Relaxed structures: Pt3In2 with Au on 1 of 12 Pt sites and Zn on 2 of 8 In sites

The cell and atoms relaxed within their starting symmetry. The learned potential PET-MAD chose the sites of any additives.

The crystal (AuIn6Pt11Zn2), relaxed in r2SCAN:
{"group": "Cm", "cell": {"a": 9.649, "b": 5.613, "c": 13.552, "beta": 90.39}, "sites": [["Au", "2a", 0.3362, 0.5, 0.8931], ["In", "2a", 0.1635, 0.5, 0.0783], ["In", "2a", 0.1686, 0.5, 0.4235], ["In", "2a", 0.3308, 0, 0.2512], ["In", "2a", 0.3344, 0, 0.5956], ["In", "2a", 0.335, 0, 0.9113], ["In", "2a", 0.4987, 0.5, 0.252], ["Pt", "2a", 0.1625, 0, 0.0875], ["Pt", "2a", 0.1663, 0, 0.4139], ["Pt", "2a", 0.3345, 0.5, 0.6027], ["Pt", "4b", 0.0838, 0.2488, 0.5965], ["Pt", "4b", 0.0847, 0.2495, 0.8995], ["Pt", "4b", 0.4145, 0.2518, 0.0895], ["Pt", "4b", 0.4173, 0.2506, 0.4134], ["Zn", "2a", 0.018, 0, 0.7464], ["Zn", "2a", 0.1512, 0.5, 0.7467]]}
